Relaxed surfaces of NdCaNiTaO6 (P21)

Miller indices refer to the conventional cell with roughly a = 5.5 Å, b = 5.6 Å, c = 7.8 Å, beta = 90.4°. A slab's termination, or an adsorbate's site, needn't be the most stable one. Unless it was free, the lattice is the bulk crystal's, which may come from another functional.

A (10-1) slab (8 Ca, 8 Nd, 8 Ni, 48 O and 8 Ta atoms), relaxed in r2SCAN+U:
80
Lattice="5.6415 0 0 0 9.5196 0 0 0 33.5135" pbc="T T F"
O 1.724 0.26 8.346
Ni 0.094 8.931 8.259
O 0.904 4.781 8.475
O 4.5 0.662 8.781
Nd 0.457 2.488 8.897
Ca 2.479 6.878 9.076
O 3.856 5.228 9.162
O 0.175 7.406 9.29
O 2.654 2.607 9.405
Ta 5.553 5.546 9.873
Ta 2.868 0.731 9.954
O 3.065 8.413 10.597
O 5.507 3.685 10.744
O 1.162 1.003 10.975
O 1.603 5.844 11.089
Nd 3.113 3.978 11.21
Ca 5.324 8.667 11.321
O 3.929 1.347 11.493
O 4.534 6.15 11.582
Ni 2.838 7.1 12.243
Ni 0.002 2.256 12.263
O 1.672 3.267 12.983
O 1.131 7.994 13.019
Ca 2.534 0.684 13.254
Nd 0.306 5.416 13.283
O 4.419 3.565 13.363
O 4.002 8.353 13.447
O 0.208 0.959 13.824
O 2.673 5.687 13.796
Ta 0.017 8.681 14.48
Ta 2.814 3.772 14.569
O 3.016 1.961 15.161
O 5.495 6.754 15.17
O 1.174 4.128 15.586
Ca 5.353 2.277 15.69
Nd 3.122 7.041 15.663
O 1.593 8.885 15.694
O 3.908 4.491 16.02
O 4.514 9.187 16.044
Ni 2.829 0.68 16.757
Ni 0.008 5.393 16.756
O 1.087 1.582 17.493
O 1.693 6.405 17.469
Ca 2.532 3.796 17.824
O 4.414 6.708 17.82
O 3.994 1.945 17.928
Nd 0.301 8.551 17.85
O 2.675 8.839 18.344
O 0.195 4.112 18.352
Ta 5.635 2.301 18.945
Ta 2.838 6.912 19.033
O 5.494 0.386 19.717
O 3.029 5.114 19.69
O 1.181 7.24 20.066
Nd 3.127 0.657 20.23
O 1.598 2.508 20.15
Ca 5.355 5.39 20.259
O 4.493 2.806 20.53
O 3.952 7.599 20.495
Ni 2.822 3.817 21.251
Ni 0.017 8.493 21.271
O 1.714 9.442 21.932
O 1.108 4.726 22.021
Ca 2.503 6.926 22.193
Nd 0.292 2.096 22.303
O 4.424 0.229 22.425
O 3.983 5.071 22.539
O 2.686 2.388 22.769
O 0.244 7.18 22.917
Ta 2.733 0.527 23.641
Ta 0.048 5.342 23.559
O 5.474 3.466 24.109
O 2.996 8.187 24.223
O 1.036 0.845 24.352
Ca 5.3 8.714 24.437
Nd 3.277 3.585 24.616
O 1.679 5.411 24.733
O 3.725 1.292 25.038
O 4.544 5.813 25.167
Ni 2.915 6.662 25.254

A (012) slab (16 Ca, 16 Nd, 16 Ni, 96 O and 16 Ta atoms), relaxed in r2SCAN+U with the first 60 atoms held:
160
Lattice="10.9533 0 0 -5.4207 13.7312 0 0 0 28.0449" pbc="T T F"
Ta 1.345 8.106 11.685
Ta 6.821 8.106 11.685
O 3.548 4.869 11.751
O 9.024 4.869 11.751
Nd -4.035 11.844 11.779
Nd 1.442 11.844 11.779
O -0.378 2.462 11.968
O 5.099 2.462 11.968
O -3.021 9.714 12.17
O 2.456 9.714 12.17
O -0.26 8.86 12.508
O 5.217 8.86 12.508
O 2.484 2.452 12.899
O 7.961 2.452 12.899
Ca -1.329 6.818 13.037
Ca 4.147 6.818 13.037
Ta -1.4 3.66 13.145
Ta 4.076 3.66 13.145
O 0.809 0.031 13.174
O 6.286 0.031 13.174
Ni -1.377 10.468 13.241
Ni 4.1 10.468 13.241
O 1.873 7.224 13.305
O 7.35 7.224 13.305
Nd 3.979 0.423 13.398
Nd 9.456 0.423 13.398
O 0.204 4.696 13.563
O 5.68 4.696 13.563
O -2.54 12.088 13.855
O 2.937 12.088 13.855
O 0.322 11.219 14.19
O 5.799 11.219 14.19
O 2.965 4.678 14.481
O 8.441 4.678 14.481
O -0.921 2.401 14.706
O 4.555 2.401 14.706
Ca 1.273 9.111 14.68
Ca 6.75 9.111 14.68
Ni 1.321 5.945 14.812
Ni 6.798 5.945 14.812
Ta -4.132 12.741 14.9
Ta 1.345 12.741 14.9
Nd 1.386 2.748 14.994
Nd 6.862 2.748 14.994
O -1.929 9.505 14.967
O 3.548 9.505 14.967
O -0.378 7.098 15.183
O 5.099 7.098 15.183
O 2.4 0.619 15.385
O 7.877 0.619 15.385
O -0.26 13.496 15.723
O 5.217 13.496 15.723
O 2.484 7.088 16.114
O 7.961 7.088 16.114
Ca -1.329 11.453 16.252
Ca 4.147 11.453 16.252
O 0.809 4.667 16.389
O 6.286 4.667 16.389
Ta -1.4 8.296 16.36
Ta 4.076 8.296 16.36
O 0.745 2.035 7.508
O 6.222 2.035 7.508
O 2.016 5.007 7.95
O 7.493 5.007 7.95
O -2.95 9.175 7.964
O 2.527 9.175 7.964
Ca -4.142 13.714 8.304
Ca 1.335 13.714 8.304
Ta 1.073 3.524 8.514
Ta 6.55 3.524 8.514
Nd 1.442 7.246 8.461
Nd 6.918 7.246 8.461
O 3.467 0.301 8.639
O 8.944 0.301 8.639
O -0.777 7.306 8.607
O 4.7 7.306 8.607
Ni 1.337 10.457 8.598
Ni 6.814 10.457 8.598
O -0.16 11.709 8.705
O 5.317 11.709 8.705
O -0.483 4.148 9.316
O 4.994 4.148 9.316
O -2.924 11.601 9.631
O 2.553 11.601 9.631
Nd -1.494 9.305 9.812
Nd 3.982 9.305 9.812
Ta -1.314 12.725 9.868
Ta 4.163 12.725 9.868
Ca 4.028 2.066 9.991
Ca 9.504 2.066 9.991
Ni -1.243 5.959 9.979
Ni 4.233 5.959 9.979
O 0.836 9.166 10.021
O 6.313 9.166 10.021
O 1.889 2.809 10.055
O 7.366 2.809 10.055
O 0.195 0.174 10.321
O 5.671 0.174 10.321
O -2.618 7.367 10.578
O 2.859 7.367 10.578
O 0.332 6.524 11.07
O 5.809 6.524 11.07
O 2.967 0.097 11.295
O 8.444 0.097 11.295
O -0.866 11.552 11.471
O 4.61 11.552 11.471
Ni 1.314 1.315 11.594
Ni 6.791 1.315 11.594
Ca 1.293 4.505 11.597
Ca 6.769 4.505 11.597
Ni 4.005 1.39 16.42
Ni 9.482 1.389 16.42
Nd -1.482 5.013 16.566
Nd 3.995 5.013 16.566
O -3.571 11.894 16.565
O 1.906 11.893 16.565
O 0.184 9.389 16.713
O 5.66 9.389 16.713
O 2.818 2.944 17.033
O 8.294 2.944 17.033
O 0.131 2.166 17.442
O 5.608 2.166 17.441
Ca 1.157 0.205 17.789
Ca 6.634 0.205 17.789
O -2.465 9.377 17.754
O 3.012 9.377 17.754
O -0.861 7.05 17.923
O 4.616 7.05 17.923
Ni 1.269 10.493 17.968
Ni 6.745 10.494 17.968
Ta 1.281 3.673 18.225
Ta 6.758 3.673 18.225
O 3.31 0.259 18.26
O 8.786 0.26 18.259
Nd 1.464 7.439 18.316
Nd 6.941 7.44 18.316
O -0.137 11.911 18.349
O 5.341 11.913 18.35
O 2.433 5.233 18.505
O 7.91 5.233 18.505
O -0.374 4.416 18.984
O 5.103 4.416 18.984
Ca 4.087 2.33 19.351
Ca 9.563 2.33 19.352
Ni -1.514 5.956 19.486
Ni 3.963 5.956 19.486
O 0.709 9.306 19.471
O 6.185 9.306 19.471
Ta -1.258 12.859 19.489
Ta 4.218 12.86 19.489
O 1.894 2.637 19.609
O 7.37 2.638 19.61
Nd -1.484 9.381 19.886
Nd 3.992 9.38 19.887
O -2.464 7.414 20.185
O 3.012 7.414 20.185
O 5.148 0.417 20.298
O 10.621 0.417 20.301
O -2.222 11.57 20.401
O 3.252 11.57 20.398

A (001) slab (8 Ca, 8 Nd, 8 Ni, 48 O and 8 Ta atoms), relaxed in r2SCAN+U:
80
Lattice="5.6415 0 0 0 10.9533 0 0 0 31.2141" pbc="T T F"
O 3.158 1.837 7.775
O 3.158 7.314 7.776
Ca 5.355 1.554 8.201
Ca 5.355 7.031 8.202
O 1.163 0.318 9.337
O 1.163 5.795 9.337
Ta 2.788 1.366 9.523
O 4.091 5.406 9.479
Ta 2.788 6.843 9.523
O 4.091 10.882 9.479
Ni 0.038 4.239 9.871
Ni 0.038 9.716 9.871
O 4.445 2.587 10.1
O 1.577 2.914 10.072
O 4.445 8.064 10.1
O 1.577 8.391 10.073
O 2.658 0.926 11.622
Nd 3.091 4.086 11.61
O 2.658 6.402 11.622
Nd 3.091 9.564 11.61
Nd 0.292 1.512 11.727
Nd 0.292 6.989 11.727
O 5.492 4.679 11.776
O 5.492 10.157 11.776
O 4.479 2.618 13.237
O 1.583 3.095 13.202
O 4.479 8.095 13.237
O 1.583 8.571 13.202
Ni 2.811 1.439 13.649
Ni 2.811 6.916 13.649
Ta 5.611 4.193 13.761
Ta 5.611 9.67 13.761
O 1.071 0.32 14.006
O 3.976 5.23 14.029
O 1.071 5.797 14.006
O 3.976 10.707 14.029
Ca 5.334 1.376 15.61
O 3.003 1.998 15.631
O 0.182 3.647 15.583
Ca 2.513 4.269 15.604
Ca 5.334 6.852 15.61
O 3.003 7.475 15.631
O 0.182 9.124 15.583
Ca 2.513 9.746 15.604
O 1.155 0.414 17.185
O 3.892 5.325 17.208
O 1.155 5.891 17.185
O 3.892 10.801 17.208
Ta 2.79 1.452 17.453
Ta 2.79 6.928 17.453
Ni 5.631 4.205 17.565
Ni 5.631 9.682 17.565
O 4.404 2.55 18.012
O 1.659 3.026 17.977
O 4.404 8.026 18.012
O 1.659 8.503 17.977
O 2.671 0.965 19.438
O 2.671 6.442 19.438
Nd 3.112 4.133 19.487
Nd 3.112 9.609 19.488
Nd 0.271 1.558 19.604
O 5.478 4.719 19.592
Nd 0.271 7.035 19.604
O 5.478 10.195 19.592
O 4.398 2.73 21.141
O 1.624 3.058 21.114
O 4.398 8.207 21.142
O 1.624 8.534 21.114
Ni 2.859 1.405 21.343
Ni 2.859 6.882 21.343
O 1.271 0.239 21.735
Ta 5.609 4.279 21.691
O 1.271 5.715 21.735
Ta 5.609 9.755 21.692
O 3.983 5.326 21.877
O 3.983 10.803 21.877
Ca 2.534 4.09 23.013
Ca 2.534 9.568 23.013
O 0.337 3.808 23.438
O 0.337 9.285 23.439

A (001) slab (12 Ca, 12 Nd, 12 Ni, 72 O and 12 Ta atoms), relaxed in r2SCAN+U with the first 52 atoms held:
120
Lattice="5.6415 0 0 0 10.9533 0 0 0 37.4469" pbc="T T F"
O 1.09 0.316 13.998
O 3.987 5.211 14.036
O 1.09 5.792 13.998
O 3.987 10.687 14.036
Ca 5.354 1.385 15.597
O 0.2 3.66 15.586
Ca 2.534 4.259 15.64
Ca 5.354 6.862 15.597
O 0.2 9.136 15.586
Ca 2.534 9.736 15.64
O 3.02 1.985 15.651
O 3.02 7.462 15.651
O 1.166 0.434 17.2
O 3.911 5.329 17.238
O 1.166 5.91 17.2
O 3.911 10.806 17.238
Ta 2.821 1.456 17.485
Ta 2.821 6.933 17.485
Ni 0.008 4.212 17.553
Ni 0.008 9.688 17.553
O 4.419 2.568 18.003
O 1.688 3.049 17.971
O 4.419 8.045 18.003
O 1.688 8.525 17.971
O 2.676 0.977 19.485
Nd 0.305 1.554 19.538
Nd 3.126 4.147 19.524
O 2.676 6.454 19.485
Nd 0.305 7.03 19.538
Nd 3.126 9.624 19.524
O 5.497 4.723 19.577
O 5.497 10.2 19.577
O 4.509 2.652 21.09
O 1.599 3.133 21.059
O 4.509 8.129 21.09
O 1.599 8.609 21.059
Ni 2.829 1.489 21.509
Ni 2.829 6.966 21.509
Ta 0 4.244 21.577
Ta 0 9.721 21.577
O 1.09 0.371 21.823
O 1.09 5.848 21.823
O 3.987 5.267 21.861
O 3.987 10.743 21.861
Ca 5.354 1.441 23.422
O 0.2 3.716 23.411
Ca 5.354 6.918 23.422
O 0.2 9.192 23.411
O 3.02 2.041 23.476
Ca 2.534 4.315 23.465
O 3.02 7.518 23.476
Ca 2.534 9.792 23.465
O 0.226 3.76 7.704
O 0.226 9.237 7.704
O 3.041 1.87 7.819
O 3.041 7.347 7.819
Ca 5.392 1.681 7.982
Ca 2.361 4.064 7.996
Ca 5.392 7.158 7.982
Ca 2.362 9.541 7.996
O 1.113 0.432 9.41
O 1.112 5.909 9.41
O 3.824 5.197 9.461
O 3.824 10.674 9.461
Ta 2.819 1.356 9.65
Ni 5.613 4.189 9.664
Ta 2.819 6.833 9.65
Ni 5.613 9.666 9.664
O 4.457 2.458 10.129
O 1.715 3.009 10.101
O 4.457 7.934 10.129
O 1.715 8.486 10.101
O 2.681 0.933 11.669
Nd 0.318 1.494 11.722
Nd 3.136 4.084 11.699
O 5.492 4.661 11.749
O 2.681 6.409 11.669
Nd 0.318 6.971 11.722
Nd 3.136 9.56 11.699
O 5.492 10.137 11.749
O 1.599 3.078 13.234
O 1.599 8.554 13.234
O 4.509 2.595 13.263
O 4.509 8.072 13.263
Ni 2.831 1.433 13.687
Ta 0.001 4.189 13.749
Ni 2.831 6.91 13.687
Ta 0.001 9.665 13.749
O 1.175 0.467 25.006
O 1.175 5.944 25.006
O 3.935 5.405 25.053
O 3.935 10.881 25.053
Ta 2.811 1.501 25.313
Ni 5.636 4.253 25.344
Ta 2.811 6.977 25.313
Ni 5.636 9.73 25.344
O 1.652 3.082 25.831
O 1.652 8.559 25.831
O 4.387 2.658 25.855
O 4.387 8.135 25.855
O 2.692 1.02 27.288
O 2.692 6.497 27.288
Nd 0.263 1.656 27.406
Nd 3.059 4.17 27.443
O 5.568 4.757 27.373
Nd 0.263 7.133 27.406
Nd 3.059 9.647 27.443
O 5.568 10.234 27.373
O 4.453 2.791 28.922
O 1.526 3.054 28.925
O 4.453 8.267 28.922
O 1.526 8.53 28.926
Ni 2.889 1.475 29.249
Ta 0.047 4.413 29.235
Ni 2.889 6.952 29.249
Ta 0.047 9.889 29.235
O 1.27 0.304 29.534
O 4.121 5.403 29.546
O 1.269 5.781 29.534
O 4.121 10.879 29.546

A (011) slab (20 Ca, 20 Nd, 20 Ni, 120 O and 20 Ta atoms), relaxed in r2SCAN+U with the first 80 atoms held:
200
Lattice="10.9533 0 0 -5.4207 9.647 0 0 0 38.3758" pbc="T T F"
Ta 1.345 4.939 14.658
Ta 6.821 4.939 14.658
O 0.204 1.098 15.293
O 5.68 1.098 15.293
Ca -1.329 3.274 15.504
Ca 4.147 3.274 15.504
O -0.865 8.201 15.605
O 4.611 8.201 15.605
O -0.26 5.376 15.686
O 5.217 5.376 15.686
O -3.021 6.293 15.652
O 2.456 6.293 15.652
O 1.873 3.567 15.892
O 7.35 3.567 15.892
Nd -4.035 8.432 15.993
Nd 1.442 8.432 15.993
O 2.965 0.775 16.152
O 8.441 0.775 16.152
Ni 1.321 1.86 16.887
Ni 6.798 1.86 16.887
Ni -1.377 6.647 16.913
Ni 4.1 6.647 16.913
O -0.378 2.822 17.62
O 5.099 2.822 17.62
Ca 1.273 4.888 17.817
Ca 6.75 4.888 17.817
O 0.809 0.128 17.947
O 6.286 0.128 17.947
O -2.54 7.97 18.031
O 2.937 7.97 18.031
O 0.322 7.039 18.058
O 5.799 7.039 18.058
O -1.929 5.164 18.219
O 3.548 5.164 18.219
Nd 3.979 0.423 18.289
Nd 9.456 0.423 18.289
O 2.484 2.503 18.495
O 7.961 2.503 18.495
Ta -1.4 3.56 19.129
Ta 4.076 3.56 19.129
Ta -4.132 8.238 19.234
Ta 1.345 8.238 19.234
O 0.204 4.397 19.869
O 5.68 4.397 19.869
Ca -1.329 6.573 20.08
Ca 4.147 6.573 20.08
O -0.921 1.853 20.182
O 4.555 1.853 20.182
O -3.021 9.592 20.228
O 2.456 9.592 20.228
O -0.26 8.675 20.262
O 5.217 8.675 20.262
O -3.604 6.867 20.469
O 1.873 6.867 20.469
Nd 1.386 2.084 20.569
Nd 6.862 2.084 20.569
O 2.965 4.074 20.729
O 8.441 4.074 20.729
Ni 4.044 0.3 21.489
Ni 9.52 0.3 21.489
Ni 1.321 5.159 21.463
Ni 6.798 5.159 21.463
O -0.378 6.122 22.197
O 5.099 6.122 22.197
Ca -4.203 8.188 22.394
Ca 1.273 8.188 22.394
O 0.809 3.428 22.523
O 6.286 3.428 22.523
O 0.266 0.691 22.634
O 5.743 0.691 22.634
O 2.881 1.622 22.607
O 8.357 1.622 22.607
O -1.929 8.463 22.795
O 3.548 8.463 22.795
Nd -1.498 3.722 22.866
Nd 3.979 3.722 22.866
O -2.993 5.802 23.072
O 2.484 5.802 23.072
Ta -1.4 6.859 23.706
Ta 4.076 6.859 23.706
Ni 4.196 0.178 8.272
Ni 9.673 0.178 8.272
O -0.326 5.964 8.555
O 5.151 5.964 8.555
O 0.678 3 8.682
O 6.155 3 8.682
O 0.484 0.145 8.811
O 5.961 0.145 8.811
O 3.04 1.496 8.803
O 8.516 1.496 8.803
Ca -4.129 7.595 8.788
Ca 1.348 7.595 8.788
O -1.943 8.28 9.082
O 3.533 8.28 9.082
Nd -1.436 3.6 9.179
Nd 4.041 3.6 9.179
O -2.921 5.633 9.4
O 2.556 5.633 9.4
Ta 1.301 1.656 9.852
Ta 6.777 1.656 9.852
Ta -1.331 6.635 9.978
Ta 4.146 6.635 9.978
O 0.251 7.463 10.789
O 5.728 7.463 10.789
O -0.296 2.046 10.997
O 5.181 2.046 10.997
O 2.401 3.004 10.983
O 7.878 3.004 10.983
O -0.879 4.917 11.075
O 4.598 4.917 11.075
Ca -1.37 9.62 11.143
Ca 4.106 9.62 11.143
O 1.825 0.31 11.264
O 7.302 0.31 11.264
Nd 1.45 5.144 11.419
Nd 6.927 5.144 11.419
O -2.459 7.188 11.626
O 3.017 7.188 11.626
Ni -1.395 3.329 12.304
Ni 4.082 3.329 12.304
Ni -4.091 8.243 12.303
Ni 1.386 8.243 12.303
Ca 1.26 1.603 13.103
Ca 6.737 1.603 13.103
O -0.295 9.158 13.093
O 5.182 9.158 13.093
O 0.878 6.476 13.399
O 6.355 6.476 13.399
O 0.307 3.738 13.487
O 5.784 3.738 13.487
O -2.543 4.647 13.46
O 2.934 4.647 13.46
O 3.553 1.839 13.593
O 9.029 1.839 13.593
Nd -1.435 6.762 13.697
Nd 4.041 6.762 13.697
O -2.924 8.856 13.927
O 2.552 8.856 13.927
Ta 4.081 0.263 14.558
Ta 9.557 0.263 14.558
Ta 1.289 1.893 23.775
Ta 6.766 1.893 23.775
O 0.195 7.714 24.469
O 5.672 7.714 24.469
Ca 4.092 0.225 24.644
Ca 9.569 0.225 24.644
O -0.315 2.32 24.848
O 5.162 2.32 24.848
O 2.391 3.246 24.813
O 7.867 3.246 24.813
O -0.907 5.152 24.763
O 4.57 5.152 24.763
O 1.821 0.521 25.027
O 7.298 0.521 25.027
Nd 1.401 5.392 25.187
Nd 6.878 5.392 25.187
O -2.501 7.369 25.323
O 2.975 7.369 25.323
Ni -1.442 3.601 26.033
Ni 4.034 3.601 26.033
Ni -4.138 8.469 26.004
Ni 1.338 8.469 26.004
O -0.341 9.557 26.821
O 5.136 9.557 26.821
Ca 1.151 1.887 26.851
Ca 6.628 1.887 26.851
O 0.307 4.011 27.202
O 5.783 4.011 27.202
O -2.562 4.909 27.205
O 2.914 4.909 27.205
O 0.849 6.782 27.151
O 6.326 6.782 27.151
O 3.389 2.12 27.397
O 8.865 2.12 27.397
Nd -1.464 6.992 27.491
Nd 4.013 6.992 27.491
O -2.978 9.082 27.606
O 2.499 9.082 27.606
Ta 3.981 0.512 28.314
Ta 9.458 0.512 28.314
Ta 1.303 5.238 28.487
Ta 6.78 5.238 28.487
Ca -1.377 3.683 28.94
Ca 4.1 3.683 28.94
O -0.049 1.605 29.124
O 5.427 1.605 29.124
O -0.323 5.619 29.307
O 5.154 5.619 29.307
O -3.053 6.573 29.328
O 2.423 6.573 29.328
O -0.844 8.552 29.271
O 4.632 8.552 29.271
Nd -4.094 8.508 29.507
Nd 1.383 8.508 29.507
O 1.943 3.843 29.696
O 7.42 3.843 29.696
O 2.686 0.755 29.932
O 8.163 0.755 29.932
Ni 1.476 2.126 30.082
Ni 6.953 2.126 30.082

A (11-2) slab (24 Ca, 24 Nd, 24 Ni, 144 O and 24 Ta atoms), relaxed in r2SCAN+U with the first 92 atoms held:
240
Lattice="11.0657 0 0 -0.3867 15.7204 0 0 0 32.6174" pbc="T T F"
O 9.066 1.632 13.339
O 0.23 4.628 13.32
O 5.749 5.385 13.283
O 8.873 9.493 13.339
O 0.037 12.488 13.32
O 5.556 13.245 13.283
O 6.445 0.721 13.738
O 6.252 8.581 13.738
O 0.97 1.446 13.793
O 3.161 4.587 13.751
O 0.776 9.306 13.793
O 2.967 12.447 13.751
O 8.495 4.81 13.925
O 8.301 12.67 13.925
O 10.208 6.977 14.404
O 10.015 14.837 14.404
Ca 7.56 6.88 14.733
Ca 7.367 14.74 14.733
Ca 7.621 2.854 14.832
Ca 7.428 10.714 14.832
Ni 4.789 1.15 14.94
Ni 10.285 1.14 14.915
O 5.28 3.176 14.897
Ta 10.152 5.076 14.855
O 4.099 6.97 14.85
Ni 4.596 9.01 14.94
Ni 10.092 9 14.915
O 5.087 11.037 14.897
Ta 9.959 12.936 14.855
O 3.906 14.83 14.85
Ta 4.736 5.064 14.993
Nd 1.738 7.301 15.032
Ta 4.543 12.924 14.993
Nd 1.545 15.161 15.032
Nd 1.774 3.268 15.116
Nd 1.58 11.128 15.116
O 10.294 3.157 15.449
O 10.101 11.017 15.449
O 0.81 5.348 15.954
O 0.616 13.208 15.954
O 8.613 0.746 16.099
O 3.066 1.503 16.062
O 6.19 5.611 16.119
O 8.42 8.607 16.099
O 2.873 9.363 16.062
O 5.997 13.471 16.119
O 0.478 0.705 16.531
O 3.569 4.699 16.518
O 0.284 8.565 16.531
O 3.376 12.56 16.518
O 9.159 5.424 16.573
O 8.966 13.284 16.573
O 5.812 0.928 16.705
O 5.619 8.788 16.705
O 7.526 3.095 17.184
O 7.332 10.955 17.184
Ca 4.878 2.998 17.513
Ca 4.684 10.858 17.513
Ta 7.47 1.194 17.635
O 1.417 3.088 17.63
Ca 4.745 6.833 17.612
Ta 7.276 9.054 17.635
O 1.223 10.948 17.63
Ca 4.552 14.693 17.612
Ni 1.913 5.128 17.72
Ni 7.409 5.118 17.695
O 2.404 7.155 17.677
Ni 1.72 12.988 17.72
Ni 7.215 12.978 17.695
O 2.21 15.015 17.677
Ta 2.053 1.182 17.773
Nd 10.121 3.419 17.812
Ta 1.86 9.042 17.773
Nd 9.928 11.279 17.812
Nd 9.963 7.247 17.896
Nd 9.77 15.107 17.896
O 7.418 7.135 18.229
O 7.224 14.995 18.229
O 9.193 1.466 18.734
O 8.999 9.326 18.734
O 0.19 5.481 18.842
O -0.003 13.342 18.842
O 3.507 1.729 18.899
O 5.737 4.725 18.879
O 3.314 9.589 18.899
O 5.544 12.585 18.879
O 0.886 0.817 19.298
O 8.667 4.683 19.311
O 0.693 8.678 19.298
O 8.474 12.544 19.311
O 6.476 1.542 19.353
O 6.283 9.402 19.353
O 6.014 4.845 7.942
O 5.821 12.706 7.942
O 8.816 4.439 8.219
O 8.623 12.3 8.22
O 2.919 4.895 8.345
O 2.726 12.756 8.346
O 6.544 1.185 8.413
O 6.35 9.045 8.412
Ta 4.642 5.091 9.122
O 4.529 7.009 9.12
Ta 4.449 12.951 9.122
O 4.336 14.869 9.12
Nd 7.173 3.157 9.287
Nd 7.185 7.179 9.337
Nd 6.98 11.018 9.287
Nd 6.991 15.039 9.337
O 9.73 6.881 9.357
O 9.537 14.741 9.357
Ni 4.847 1.096 9.456
O 10.839 2.994 9.476
Ca 2.073 3.234 9.542
Ta 10.067 4.879 9.485
Ca 2.188 6.734 9.492
Ni 4.654 8.957 9.456
O 10.646 10.854 9.476
Ca 1.88 11.094 9.542
Ta 9.873 12.739 9.485
Ca 1.994 14.594 9.492
Ni 10.277 1.032 9.637
Ni 10.084 8.892 9.637
O 4.669 3.114 9.761
O 4.476 10.974 9.761
O 2.943 0.92 10.365
O 8.569 1.402 10.443
O 0.718 5.355 10.419
O 2.749 8.781 10.365
O 8.376 9.262 10.443
O 0.525 13.215 10.419
O 6.226 5.306 10.531
O 6.033 13.166 10.531
O 6.013 0.621 11.029
O 9.106 4.611 11.036
O 3.538 5.294 11.034
O 5.82 8.481 11.029
O 8.913 12.471 11.036
O 3.345 13.154 11.034
O 0.29 0.788 11.212
O 0.096 8.648 11.212
O 1.938 3.037 11.778
O 1.745 10.897 11.778
Ca 10.459 2.89 12.012
Ca 10.288 6.702 12.031
Ca 10.266 10.75 12.012
Ca 10.095 14.562 12.031
Ta 2.007 1.132 12.089
O 6.968 2.995 12.061
Nd 4.645 3.397 12.147
O 7.963 7.068 12.12
Ta 1.813 8.992 12.089
O 6.774 10.855 12.061
Nd 4.452 11.257 12.147
O 7.77 14.928 12.12
Ta 7.595 1.097 12.188
Ni 1.88 5.026 12.161
Ni 7.423 5.037 12.15
Ta 7.402 8.957 12.188
Ni 1.687 12.886 12.161
Ni 7.23 12.897 12.15
Nd 4.51 7.065 12.277
Nd 4.317 14.925 12.277
O 1.941 7.057 12.603
O 1.748 14.917 12.603
O 3.719 1.357 13.099
O 3.526 9.217 13.099
O 2.935 4.883 19.538
O 2.742 12.743 19.538
O 4.618 7.053 19.98
O 4.425 14.913 19.98
Ca 2.018 6.959 20.188
Ca 1.824 14.82 20.188
Ca 2.035 2.956 20.394
Ta 4.636 5.15 20.429
O 9.607 7.073 20.44
Ca 1.841 10.816 20.394
Ta 4.443 13.011 20.429
O 9.414 14.933 20.44
Ni 4.764 1.239 20.471
Ni 10.305 1.239 20.463
O 10.768 3.284 20.466
Ta 10.205 5.176 20.549
Ni 4.571 9.099 20.471
Ni 10.112 9.1 20.463
O 10.575 11.144 20.466
Ta 10.012 13.036 20.549
Nd 7.209 7.455 20.634
Nd 7.016 15.315 20.634
Nd 7.318 3.282 20.678
Nd 7.124 11.142 20.678
O 4.782 3.23 21.054
O 4.589 11.091 21.054
O 6.372 5.396 21.44
O 6.178 13.256 21.44
O 3.03 0.944 21.496
O 2.836 8.804 21.496
O 8.629 1.554 21.59
O 8.435 9.414 21.59
O 0.629 5.762 21.652
O 0.435 13.622 21.652
O 5.948 0.794 22.121
O 5.755 8.654 22.121
O 9.16 4.858 22.18
O 3.72 5.456 22.231
O 8.967 12.718 22.18
O 3.527 13.317 22.231
O 0.349 1.044 22.269
O 0.155 8.904 22.269
Ca 10.326 2.921 22.868
O 1.784 3.227 22.931
Ni 1.945 5.265 22.949
Ca 10.132 10.781 22.868
O 1.59 11.087 22.931
Ni 1.751 13.125 22.949
Ca 10.018 7.213 22.989
Ca 9.825 15.073 22.989
Ta 2.136 1.162 23.082
O 7.107 3.161 23.128
O 7.783 7.183 23.087
Ta 1.942 9.023 23.082
O 6.914 11.021 23.128
O 7.59 15.044 23.087
Ni 7.297 5.237 23.205
Ni 7.104 13.097 23.205
Nd 4.81 3.425 23.43
Nd 4.617 11.286 23.43
Ta 7.629 1.247 23.52
Ta 7.436 9.107 23.52
O 1.96 7.181 23.672
Nd 4.707 7.295 23.741
O 1.767 15.041 23.672
Nd 4.514 15.155 23.74
O 3.576 1.587 24.234
O 3.383 9.447 24.234
O 9.325 1.45 24.258
O 5.652 5.331 24.329
O 9.132 9.31 24.258
O 5.458 13.192 24.329
O 6.36 0.923 24.809
O 6.167 8.783 24.809
